Relaxed structures from a DFT study of an O vacancy holding one H in amorphous InGaZnO4 (cooled at 3 K/ps)

They can include metastable forms and reference structures, such as a clean host or a free molecule. Learned potentials proposed many of the starting structures, and made any amorphous part.

A periodic cell (24 Ga, 1 H, 24 In, 95 O and 24 Zn atoms, charge +1), relaxed in r2SCAN:
168
Lattice="12.7998 0 0 0 12.7998 0 0 0 12.7998" pbc="T T T"
O 7.008 11.367 0.045
In 1.568 2.478 0.094
O 1.696 11.771 0.21
O 4.127 6.459 0.28
O 6.417 8.71 0.395
In 3.498 12.744 0.461
O 9.623 10.424 0.637
O 11.591 12.28 0.729
O 4.587 3.511 0.847
In 9.842 6.45 0.822
O 1.878 4.664 0.859
Ga 3.492 8.098 0.937
O 11.35 7.743 0.997
O 1.68 8.097 1.081
O 12.578 1.99 1.161
O 9.07 4.547 1.247
O 11.794 4.85 1.169
O 4.54 10.907 1.194
O 5.325 0.631 1.303
Ga 3.687 5.025 1.346
Ga 0.37 11.571 1.443
O 12.629 9.841 1.505
Zn 9.547 12.246 1.638
O 2.507 1.443 1.679
Ga 6.247 11.807 1.734
O 6.475 6.142 1.798
In 10.777 3.125 1.899
Ga 5.329 2.308 2.042
Ga 0.536 5.114 2.163
O 7.079 2.941 2.322
Ga 7.551 4.758 2.272
In 10.566 9.238 2.321
O 10.079 1.171 2.405
O 8.831 7.914 2.419
Zn 6.789 8.376 2.361
O 7.71 12.704 2.549
O 4.308 8.259 2.59
Ga 0.782 8.627 2.668
O 6.417 10.408 3.038
In 0.916 1.496 3.056
O 3.496 5.205 3.148
O 0.539 6.684 3.099
O 0.478 12.148 3.213
O 10.046 11.081 3.254
O 0.679 3.725 3.4
In 4.18 10.211 3.36
H 3.677 12.056 3.538
In 8.444 1.756 3.627
O 4.682 2.58 3.723
O 2.001 9.599 3.831
O 12.029 8.818 3.858
O 10.123 3.285 4.01
Zn 2.681 3.678 4.139
O 7.822 5.042 4.073
In 4.637 6.679 4.078
In 8.075 11.307 4.093
Zn 8.446 7.049 4.22
Zn 3.993 0.795 4.3
O 6.469 7.728 4.321
In 11.125 12.587 4.264
Zn 6.177 3.791 4.439
O 10.377 6.347 4.377
Ga 12.012 7.058 4.416
O 12.316 1.389 4.644
O 2.33 1.745 4.647
Zn 12.014 3.215 4.827
O 9.106 0.18 5.045
In 1.241 11.301 5.093
O 7.206 2.377 5.205
In 9.531 4.732 5.437
O 8.19 9.795 5.435
O 5.317 5.168 5.462
Zn 1.832 8.364 5.47
O 4.637 10.079 5.491
O 5.414 0.025 5.552
O 3.388 7.299 5.711
O 0.407 7.044 5.835
O 12.057 11.572 5.928
In 6.319 8.964 6.009
O 2.137 4.14 6.063
O 11.944 4.524 6.191
Ga 5.938 1.618 6.339
O 8.444 6.477 6.313
O 2.691 12.359 6.276
Ga 0.812 5.362 6.432
Ga 4.372 11.605 6.513
Zn 4.049 4.276 6.619
O 1.304 9.832 6.62
Zn 6.641 5.871 6.705
In 2.246 1.712 6.766
O 4.319 2.387 6.793
Zn 8.668 0.568 6.854
Zn 12.148 9.791 7.067
Ga 8.953 10.018 7.104
O 5.673 7.518 7.446
O 10.395 8.986 7.361
O 9.494 4.055 7.489
Ga 3.841 7.266 7.473
Zn 11.97 12.717 7.55
Zn 9.688 7.191 7.609
O 7.157 1.44 7.679
O 0.492 1.251 7.798
O 8.569 11.644 7.797
O 7.374 9.383 7.915
O 10.173 0.984 8.13
Zn 11.543 4.764 8.133
O 3.808 5.505 8.122
O 4.917 11.141 8.239
O 6.406 4.819 8.346
O 0.7 5.57 8.311
Zn 1.854 9.837 8.55
Ga 9.908 2.68 8.691
Zn 8.226 4.88 8.81
O 3.095 8.288 8.797
O 11.408 11.339 8.831
O 10.944 6.415 8.887
O 0.08 9.019 8.859
Zn 6.801 11.057 8.909
O 2.316 2.794 8.994
Zn 2.205 4.755 9.08
O 8.446 6.808 9.317
In 6.715 7.998 9.323
O 4.616 0.836 9.352
Zn 12.77 7.153 9.384
O 11.449 3.316 9.455
In 6.654 1.877 9.576
Ga 5.032 5.128 9.573
In 9.581 12.226 9.591
In 0.372 2.198 9.666
O 2.284 11.358 9.733
Ga 4.021 11.92 9.687
O 8.501 3.1 9.866
Ga 11.481 9.748 9.876
Ga 3.62 2.148 10.115
O 7.417 12.551 10.05
O 5.062 3.347 10.191
O 5.454 6.775 10.479
Ga 9.904 6.863 10.546
O 3.207 5.341 10.639
In 3.31 7.479 10.723
O 6.547 9.666 10.656
O 9.7 10.305 10.678
O 11.279 8.085 10.859
O 1.152 7.177 11.156
Zn 1.031 11.847 11.155
O 0.215 0.909 11.294
O 0.675 3.718 11.358
O 4.801 11.806 11.432
O 10.24 0.057 11.478
O 12.392 10.428 11.463
O 10.185 5.333 11.591
O 3.073 1.554 11.746
O 6.719 1.724 11.732
Ga 6.537 12.698 11.677
Zn 1.617 5.398 11.831
In 8.757 3.704 11.923
Zn 11.723 4.226 11.949
O 6.968 4.714 11.917
O 8.602 7.413 12.045
Zn 5.641 3.32 12.103
O 3.79 8.976 12.093
In 8.208 9.512 12.114
Ga 10.771 11.173 12.151
Ga 5.309 10.068 12.295
Ga 11.536 1.081 12.479
O 10.492 2.674 12.506
In 6.38 6.637 12.543
In 0.001 8.467 12.479

A periodic cell (24 Ga, 1 H, 24 In, 95 O and 24 Zn atoms, charge +1), relaxed in HSE06:
168
Lattice="12.7998 0 0 0 12.7998 0 0 0 12.7998" pbc="T T T"
O 7.001 11.37 0.042
In 1.551 2.469 0.097
O 1.694 11.788 0.225
O 4.139 6.45 0.303
O 6.423 8.711 0.382
In 3.491 12.753 0.487
O 9.618 10.427 0.631
O 11.586 12.287 0.729
In 9.802 6.492 0.818
O 4.612 3.518 0.856
O 1.889 4.658 0.867
Ga 3.491 8.085 0.942
O 11.336 7.746 0.979
O 1.68 8.111 1.078
O 12.567 1.989 1.156
O 9.086 4.573 1.241
O 11.806 4.827 1.191
O 4.537 10.913 1.186
O 5.301 0.628 1.348
Ga 3.692 5.015 1.356
Ga 0.361 11.571 1.446
O 12.626 9.84 1.498
Zn 9.545 12.262 1.637
O 2.481 1.445 1.681
Ga 6.242 11.807 1.73
O 6.537 6.17 1.772
In 10.758 3.128 1.892
Ga 5.326 2.314 2.056
Ga 0.546 5.098 2.169
O 7.067 2.959 2.349
Ga 7.569 4.763 2.266
In 10.574 9.246 2.306
O 10.022 1.213 2.36
O 8.85 7.923 2.423
Zn 6.794 8.355 2.354
O 4.298 8.258 2.598
O 7.702 12.697 2.557
Ga 0.78 8.626 2.663
O 6.415 10.407 3.027
In 0.902 1.486 3.054
O 0.529 6.679 3.079
O 3.515 5.211 3.153
O 10.052 11.087 3.248
O 0.484 12.136 3.216
O 0.693 3.716 3.402
In 4.192 10.203 3.359
H 3.653 12.021 3.531
In 8.44 1.751 3.632
O 4.66 2.582 3.727
O 12.019 8.805 3.833
O 1.993 9.588 3.832
O 10.11 3.296 4.008
Zn 2.678 3.668 4.141
O 7.827 5.043 4.066
In 4.621 6.686 4.101
In 8.078 11.302 4.073
Zn 8.448 7.038 4.221
Zn 3.979 0.797 4.308
O 6.458 7.719 4.329
In 11.121 12.559 4.293
Zn 6.181 3.788 4.433
O 10.38 6.347 4.409
Ga 12.013 7.052 4.399
O 12.268 1.389 4.586
O 2.303 1.726 4.654
Zn 12.003 3.219 4.808
O 9.105 0.171 5.04
In 1.246 11.282 5.086
O 7.189 2.357 5.196
In 9.529 4.731 5.435
O 8.162 9.821 5.434
O 5.313 5.162 5.459
Zn 1.823 8.356 5.472
O 4.655 10.081 5.483
O 5.394 0.03 5.556
O 3.398 7.317 5.727
O 0.413 7.022 5.806
O 12.078 11.588 5.933
In 6.317 8.961 6.005
O 2.144 4.145 6.06
O 11.956 4.507 6.193
Ga 5.926 1.613 6.342
O 8.445 6.455 6.321
O 2.688 12.34 6.261
Ga 0.812 5.352 6.428
Ga 4.37 11.597 6.505
Zn 4.048 4.271 6.624
O 1.294 9.829 6.616
Zn 6.629 5.876 6.703
In 2.251 1.686 6.759
O 4.302 2.374 6.792
Zn 8.658 0.559 6.861
Zn 12.138 9.802 7.081
Ga 8.939 10.019 7.094
O 10.382 8.989 7.315
O 5.677 7.528 7.45
O 9.499 4.043 7.479
Ga 3.851 7.267 7.483
Zn 9.694 7.198 7.603
Zn 11.981 12.726 7.567
O 7.141 1.446 7.684
O 0.524 1.246 7.815
O 8.573 11.635 7.804
O 7.369 9.375 7.905
O 10.163 0.979 8.137
Zn 11.553 4.765 8.13
O 3.819 5.508 8.124
O 4.912 11.16 8.234
O 0.71 5.579 8.302
O 6.409 4.835 8.353
Zn 1.852 9.836 8.547
Ga 9.911 2.678 8.689
Zn 8.232 4.88 8.786
O 3.1 8.287 8.801
O 11.404 11.331 8.829
O 10.945 6.414 8.883
O 0.075 9.026 8.863
Zn 6.799 11.047 8.905
O 2.317 2.802 9.037
Zn 2.214 4.759 9.073
O 8.455 6.812 9.319
In 6.73 7.994 9.321
O 4.612 0.841 9.379
O 11.464 3.299 9.422
Zn 12.77 7.158 9.383
In 6.654 1.87 9.582
Ga 5.037 5.135 9.576
In 9.585 12.216 9.591
In 0.382 2.207 9.675
O 2.285 11.361 9.735
Ga 4.018 11.924 9.686
O 8.506 3.1 9.867
Ga 11.495 9.758 9.893
O 7.426 12.543 10.043
Ga 3.627 2.155 10.144
O 5.065 3.358 10.199
O 5.466 6.779 10.479
Ga 9.915 6.871 10.539
O 3.212 5.371 10.632
O 6.566 9.655 10.649
In 3.307 7.491 10.717
O 9.709 10.31 10.685
O 11.286 8.09 10.852
O 1.156 7.182 11.169
Zn 1.039 11.851 11.168
O 0.211 0.919 11.29
O 0.676 3.725 11.375
O 4.805 11.783 11.419
O 10.253 0.054 11.467
O 12.393 10.427 11.478
O 10.204 5.355 11.595
O 6.681 1.692 11.715
Ga 6.526 12.673 11.651
O 3.07 1.556 11.769
Zn 1.64 5.396 11.836
In 8.792 3.749 11.899
O 6.992 4.716 11.935
Zn 11.737 4.24 12.008
O 8.605 7.43 12.036
Zn 5.669 3.318 12.107
O 3.804 8.952 12.098
In 8.207 9.52 12.107
Ga 10.77 11.177 12.154
Ga 5.307 10.064 12.303
Ga 11.531 1.087 12.473
O 10.487 2.683 12.494
In 6.377 6.641 12.532
In 12.798 8.459 12.48

A periodic cell (24 Ga, 24 In, 96 O and 24 Zn atoms), relaxed in r2SCAN:
168
Lattice="12.7998 0 0 0 12.7998 0 0 0 12.7998" pbc="T T T"
In 1.547 2.456 0.127
O 7.022 11.366 0.085
O 4.124 6.427 0.298
O 1.678 11.765 0.252
O 6.419 8.7 0.403
O 9.623 10.408 0.641
In 3.467 12.713 0.599
O 11.578 12.252 0.741
In 9.82 6.44 0.82
O 4.578 3.491 0.877
O 1.87 4.648 0.878
O 11.336 7.724 0.972
Ga 3.479 8.061 0.959
O 1.664 8.012 1.078
O 12.561 1.963 1.185
O 9.054 4.534 1.249
O 11.792 4.838 1.174
O 4.55 10.881 1.216
O 5.304 0.612 1.374
Ga 3.675 5.002 1.375
O 12.634 9.796 1.498
Ga 0.344 11.538 1.474
Zn 9.538 12.243 1.648
O 2.489 1.47 1.736
O 6.472 6.132 1.815
Ga 6.236 11.78 1.774
In 10.771 3.125 1.896
Ga 5.285 2.294 2.097
O 9.927 1.247 2.22
Ga 0.526 5.074 2.185
Ga 7.542 4.744 2.287
In 10.549 9.216 2.306
O 7.024 2.948 2.388
O 8.82 7.887 2.412
Zn 6.766 8.363 2.378
O 4.35 8.213 2.587
O 7.683 12.678 2.607
Ga 0.757 8.558 2.668
In 0.91 1.437 3.117
O 0.508 6.636 3.129
O 6.411 10.374 3.073
O 3.492 5.179 3.176
O 0.367 12.101 3.236
O 10.033 11.061 3.252
O 0.673 3.69 3.42
In 4.168 10.143 3.41
In 8.463 1.73 3.636
O 3.197 11.919 3.747
O 4.635 2.558 3.78
O 11.973 8.778 3.842
O 1.984 9.413 3.814
O 10.112 3.271 4.011
O 7.821 5.035 4.085
In 4.652 6.645 4.1
In 8.069 11.294 4.127
Zn 2.653 3.646 4.19
Zn 8.44 7.03 4.224
Zn 3.948 0.779 4.337
O 10.355 6.317 4.394
Ga 11.983 7.036 4.436
O 6.478 7.709 4.35
In 11.204 12.419 4.353
Zn 6.184 3.752 4.45
O 12.206 1.37 4.586
O 2.262 1.737 4.773
Zn 12.005 3.191 4.85
In 1.524 11.327 5.026
O 9.16 0.148 5.055
O 7.235 2.356 5.224
In 9.512 4.702 5.446
O 5.347 5.141 5.479
Zn 1.842 8.305 5.454
O 8.226 9.776 5.457
O 5.454 0.005 5.587
O 4.669 10.043 5.568
O 3.401 7.244 5.735
O 0.365 7.056 5.87
In 6.356 8.946 6.045
O 12.227 11.531 5.969
O 2.165 4.2 6.079
O 11.958 4.514 6.199
O 8.448 6.463 6.336
Ga 5.959 1.6 6.36
Ga 0.816 5.372 6.445
Zn 4.06 4.277 6.635
O 1.429 9.824 6.58
Ga 4.419 11.596 6.563
O 2.733 12.351 6.596
Zn 6.648 5.854 6.734
O 4.364 2.399 6.847
Zn 8.695 0.561 6.86
In 2.313 1.652 6.887
Zn 12.258 9.732 6.977
Ga 9 10.009 7.123
O 10.462 8.989 7.337
O 9.501 4.043 7.5
Ga 3.856 7.26 7.493
O 5.692 7.504 7.478
Zn 9.71 7.198 7.601
Zn 12.06 12.668 7.582
O 7.184 1.432 7.702
O 0.474 1.288 7.83
O 8.591 11.631 7.811
O 7.438 9.345 7.943
O 10.181 0.983 8.149
Zn 11.551 4.757 8.136
O 3.826 5.498 8.151
O 0.713 5.566 8.328
O 4.976 11.117 8.295
O 6.416 4.806 8.381
Zn 1.901 9.871 8.513
Ga 9.913 2.672 8.709
Zn 8.24 4.873 8.821
O 3.112 8.288 8.81
O 0.112 9.037 8.823
O 10.96 6.417 8.876
Zn 6.841 11.025 8.945
O 11.425 11.376 8.885
O 2.332 2.77 9.042
Zn 2.217 4.736 9.088
O 8.465 6.795 9.321
In 6.733 7.979 9.349
O 4.622 0.826 9.399
Zn 12.787 7.168 9.366
O 11.445 3.33 9.478
In 6.652 1.859 9.596
Ga 5.037 5.111 9.604
In 9.592 12.239 9.608
In 0.362 2.198 9.703
Ga 4.045 11.898 9.713
O 2.306 11.336 9.776
O 8.499 3.093 9.88
Ga 11.514 9.76 9.854
O 7.432 12.541 10.077
Ga 3.626 2.126 10.186
O 5.065 3.335 10.235
O 5.46 6.764 10.503
Ga 9.921 6.867 10.543
O 3.207 5.334 10.656
In 3.309 7.474 10.729
O 6.562 9.651 10.669
O 9.709 10.299 10.68
O 11.301 8.09 10.829
O 1.154 7.166 11.149
Zn 1.047 11.844 11.185
O 0.212 0.901 11.326
O 0.687 3.712 11.374
O 10.231 0.052 11.505
O 12.404 10.419 11.466
O 4.819 11.777 11.456
O 10.189 5.34 11.593
Ga 6.539 12.677 11.701
O 3.071 1.524 11.809
O 6.72 1.703 11.759
In 8.765 3.697 11.929
Zn 11.728 4.228 11.937
O 6.971 4.702 11.945
Zn 1.625 5.394 11.852
O 8.604 7.412 12.038
Zn 5.655 3.299 12.148
O 3.786 8.95 12.121
In 8.207 9.509 12.121
Ga 10.772 11.158 12.151
Ga 5.296 10.059 12.33
Ga 11.522 1.07 12.512
O 10.518 2.689 12.465
In 0.003 8.453 12.473
In 6.369 6.627 12.562

A periodic cell (24 Ga, 1 H, 24 In, 95 O and 24 Zn atoms, charge +1), relaxed in r2SCAN:
168
Lattice="12.7998 0 0 0 12.7998 0 0 0 12.7998" pbc="T T T"
O 7.065 11.377 0.064
In 1.628 2.478 0.163
O 1.696 11.751 0.224
O 4.123 6.496 0.313
O 6.435 8.71 0.413
In 3.524 12.682 0.425
O 9.643 10.415 0.661
O 11.61 12.284 0.743
O 4.555 3.499 0.833
In 9.846 6.441 0.82
O 1.898 4.641 0.892
O 11.361 7.723 1.007
Ga 3.513 8.15 0.993
O 1.693 8.102 1.108
O 5.375 0.634 1.207
O 12.615 1.991 1.157
O 11.801 4.842 1.172
O 4.587 10.904 1.169
O 9.058 4.544 1.256
Ga 3.714 5.044 1.366
O 12.623 9.83 1.522
Ga 0.376 11.555 1.467
Zn 9.564 12.254 1.645
Ga 6.269 11.799 1.745
O 2.529 1.307 1.794
O 6.432 6.118 1.817
In 10.753 3.147 1.891
Ga 5.344 2.291 2.005
Ga 0.534 5.102 2.179
O 10.043 1.212 2.334
Ga 7.551 4.774 2.297
In 10.563 9.213 2.327
O 7.049 2.964 2.37
O 8.818 7.904 2.416
Zn 6.744 8.427 2.401
O 4.314 8.362 2.649
O 7.705 12.709 2.595
Ga 0.771 8.614 2.689
In 0.776 1.493 3.064
O 0.539 6.668 3.116
O 6.451 10.411 3.064
O 3.521 5.187 3.17
O 0.435 12.132 3.246
O 10.064 11.074 3.256
O 0.659 3.707 3.412
In 4.113 10.41 3.396
Zn 3.594 0.651 3.638
In 8.466 1.744 3.633
O 4.598 2.458 3.664
O 12.003 8.795 3.87
O 1.958 9.576 3.868
O 10.102 3.285 4.015
Zn 2.688 3.615 4.126
O 7.814 5.034 4.098
In 4.627 6.708 4.087
In 8.115 11.273 4.103
Zn 8.446 7.042 4.216
O 6.482 7.712 4.341
In 11.144 12.497 4.345
Zn 6.11 3.738 4.382
O 10.375 6.333 4.381
Ga 12.012 7.039 4.435
O 2.241 1.673 4.617
O 12.221 1.378 4.672
Zn 11.979 3.21 4.857
H 5.457 12.586 4.903
O 9.122 0.161 5.066
O 7.129 2.311 5.146
In 1.301 11.29 5.119
In 9.519 4.735 5.446
O 5.318 5.132 5.439
Zn 1.845 8.346 5.487
O 8.232 9.774 5.465
O 4.642 10.036 5.55
O 3.377 7.247 5.746
O 5.706 12.608 5.847
O 0.412 7.032 5.851
In 6.35 8.946 6.026
O 12.117 11.537 5.982
O 2.149 4.099 6.05
O 11.963 4.528 6.2
O 8.447 6.475 6.333
Ga 5.944 1.646 6.376
Ga 0.842 5.345 6.433
O 2.74 12.338 6.359
Zn 4.047 4.269 6.614
Ga 4.323 11.472 6.643
In 2.275 1.668 6.732
Zn 6.638 5.844 6.687
O 1.361 9.819 6.659
O 4.323 2.358 6.778
Zn 8.677 0.545 6.88
Zn 12.193 9.756 7.091
Ga 8.967 10.01 7.145
O 10.418 8.989 7.421
O 9.511 4.042 7.487
Ga 3.851 7.249 7.503
O 5.686 7.493 7.457
Zn 9.699 7.186 7.624
Zn 12.008 12.702 7.601
O 7.191 1.491 7.687
O 0.525 1.247 7.798
O 8.574 11.635 7.839
O 7.385 9.371 7.942
O 10.189 0.974 8.148
Zn 11.568 4.76 8.135
O 3.821 5.478 8.135
O 6.417 4.803 8.347
O 0.726 5.562 8.314
O 4.923 11.085 8.342
Zn 1.88 9.813 8.597
Ga 9.934 2.676 8.696
Zn 8.239 4.871 8.802
O 3.114 8.259 8.839
O 10.96 6.403 8.896
O 0.097 9.01 8.886
O 11.425 11.345 8.88
O 2.338 2.791 9.024
Zn 6.822 11.028 8.983
Zn 2.219 4.748 9.107
O 8.46 6.793 9.327
In 6.724 7.976 9.335
O 4.625 0.834 9.375
Zn 12.785 7.139 9.402
O 11.478 3.312 9.46
In 6.679 1.874 9.597
Ga 5.049 5.116 9.582
In 9.593 12.23 9.622
In 0.4 2.187 9.676
Ga 4.026 11.924 9.742
O 2.294 11.348 9.773
O 8.526 3.102 9.867
Ga 11.481 9.733 9.891
Ga 3.633 2.147 10.146
O 7.421 12.567 10.084
O 5.082 3.337 10.209
O 5.468 6.761 10.498
Ga 9.915 6.848 10.554
O 3.226 5.324 10.669
O 6.564 9.655 10.675
O 9.706 10.299 10.698
In 3.328 7.461 10.778
O 11.286 8.07 10.871
O 1.159 7.154 11.18
Zn 1.015 11.831 11.169
O 0.208 0.881 11.283
O 0.703 3.686 11.393
O 10.23 0.049 11.515
O 12.394 10.407 11.484
O 4.836 11.822 11.458
O 10.195 5.32 11.602
Ga 6.576 12.736 11.738
O 3.084 1.543 11.787
O 6.788 1.766 11.758
In 8.76 3.684 11.925
Zn 11.741 4.213 11.935
O 6.987 4.728 11.929
Zn 1.626 5.375 11.852
Zn 5.661 3.344 12.116
O 8.61 7.406 12.053
O 3.801 8.987 12.116
In 8.229 9.506 12.139
Ga 10.784 11.164 12.173
Ga 5.337 10.058 12.293
Ga 11.548 1.075 12.479
O 10.515 2.674 12.499
In 0.015 8.454 12.497
In 6.394 6.644 12.568

A periodic cell (24 Ga, 1 H, 24 In, 95 O and 24 Zn atoms, charge +1), relaxed in HSE06:
168
Lattice="12.7998 0 0 0 12.7998 0 0 0 12.7998" pbc="T T T"
O 7.065 11.388 0.063
In 1.607 2.468 0.163
O 1.695 11.767 0.239
O 4.131 6.488 0.336
O 6.442 8.713 0.396
In 3.521 12.687 0.443
O 9.639 10.423 0.659
O 11.606 12.295 0.749
O 4.578 3.511 0.84
In 9.804 6.488 0.816
O 1.905 4.63 0.902
O 11.347 7.729 0.985
Ga 3.51 8.138 1
O 1.692 8.115 1.106
O 12.6 1.994 1.153
O 9.067 4.577 1.25
O 11.81 4.826 1.194
O 4.591 10.907 1.151
O 5.342 0.633 1.265
Ga 3.713 5.037 1.376
O 12.621 9.829 1.518
Ga 0.369 11.554 1.471
Zn 9.557 12.276 1.644
Ga 6.263 11.799 1.741
O 2.5 1.31 1.795
O 6.492 6.162 1.796
In 10.723 3.164 1.879
Ga 5.321 2.301 2.026
O 9.929 1.284 2.228
Ga 0.543 5.082 2.187
Ga 7.561 4.787 2.291
In 10.571 9.222 2.309
O 7.013 2.998 2.409
O 8.842 7.911 2.418
Zn 6.745 8.409 2.392
O 7.684 12.703 2.619
O 4.305 8.363 2.655
Ga 0.766 8.611 2.685
O 6.457 10.403 3.046
In 0.756 1.48 3.055
O 0.526 6.662 3.095
O 3.541 5.195 3.174
O 10.067 11.083 3.248
O 0.443 12.115 3.254
O 0.675 3.693 3.416
In 4.124 10.407 3.395
Zn 3.565 0.64 3.631
In 8.457 1.739 3.634
O 4.557 2.455 3.675
O 11.99 8.78 3.847
O 1.944 9.556 3.873
O 10.082 3.291 4.009
Zn 2.689 3.593 4.127
O 7.822 5.044 4.091
In 4.616 6.713 4.106
In 8.116 11.266 4.084
Zn 8.449 7.034 4.215
Zn 6.117 3.737 4.374
O 10.378 6.331 4.422
Ga 12.013 7.031 4.42
O 6.473 7.702 4.352
In 11.151 12.442 4.387
O 12.142 1.375 4.581
O 2.199 1.635 4.625
Zn 11.964 3.208 4.835
H 5.472 12.573 4.904
O 9.127 0.15 5.059
O 7.116 2.294 5.141
In 1.32 11.266 5.114
In 9.509 4.73 5.443
O 5.316 5.121 5.437
Zn 1.838 8.329 5.49
O 8.204 9.799 5.465
O 4.665 10.036 5.551
O 0.421 7 5.821
O 3.393 7.264 5.76
O 5.695 12.613 5.848
O 2.161 4.096 6.045
In 6.35 8.938 6.026
O 12.152 11.549 5.998
O 11.981 4.497 6.204
O 8.446 6.45 6.346
Ga 5.937 1.641 6.378
Ga 0.844 5.325 6.428
O 2.742 12.314 6.355
Zn 4.048 4.259 6.619
Ga 4.331 11.465 6.636
In 2.284 1.634 6.721
Zn 6.625 5.846 6.686
O 1.358 9.809 6.658
O 4.311 2.34 6.779
Zn 8.669 0.533 6.883
Zn 12.192 9.76 7.104
Ga 8.958 10.008 7.135
O 10.411 8.989 7.362
O 9.514 4.028 7.475
Ga 3.864 7.248 7.513
O 5.692 7.502 7.467
Zn 9.708 7.19 7.615
Zn 12.024 12.709 7.628
O 7.178 1.495 7.692
O 0.561 1.241 7.817
O 8.585 11.624 7.844
O 7.387 9.36 7.936
Zn 11.579 4.76 8.132
O 3.834 5.479 8.137
O 10.18 0.968 8.156
O 0.739 5.569 8.303
O 4.921 11.105 8.34
O 6.42 4.815 8.355
Zn 1.882 9.812 8.598
Ga 9.936 2.673 8.693
Zn 8.247 4.873 8.777
O 3.121 8.258 8.843
O 10.964 6.403 8.891
O 0.095 9.019 8.892
O 11.422 11.338 8.882
Zn 6.822 11.016 8.977
O 2.339 2.801 9.074
Zn 2.23 4.753 9.101
O 8.471 6.797 9.328
In 6.741 7.97 9.337
O 4.622 0.841 9.403
O 11.493 3.294 9.423
Zn 12.788 7.144 9.4
In 6.679 1.872 9.602
Ga 5.056 5.123 9.586
In 9.599 12.221 9.623
In 0.41 2.198 9.687
Ga 4.023 11.93 9.741
O 2.296 11.352 9.777
O 8.531 3.104 9.868
Ga 11.498 9.746 9.913
O 7.434 12.557 10.069
Ga 3.64 2.155 10.178
O 5.085 3.349 10.219
O 5.481 6.765 10.498
Ga 9.927 6.86 10.546
O 3.233 5.356 10.661
O 6.58 9.646 10.67
O 9.716 10.305 10.71
In 3.326 7.473 10.771
O 11.295 8.078 10.863
O 1.164 7.159 11.192
Zn 1.022 11.841 11.184
O 0.203 0.895 11.282
O 0.705 3.698 11.408
O 4.838 11.802 11.447
O 10.245 0.047 11.505
O 12.397 10.41 11.502
O 10.215 5.35 11.606
O 6.741 1.727 11.736
Ga 6.567 12.705 11.704
O 3.079 1.544 11.812
In 8.799 3.739 11.899
Zn 1.654 5.374 11.86
Zn 11.758 4.235 11.994
O 7.009 4.729 11.951
O 8.613 7.428 12.041
Zn 5.69 3.338 12.124
O 3.812 8.963 12.12
In 8.228 9.518 12.136
Ga 10.786 11.172 12.181
Ga 5.334 10.051 12.297
Ga 11.539 1.088 12.477
O 10.518 2.695 12.474
In 0.015 8.446 12.499
In 6.389 6.649 12.558
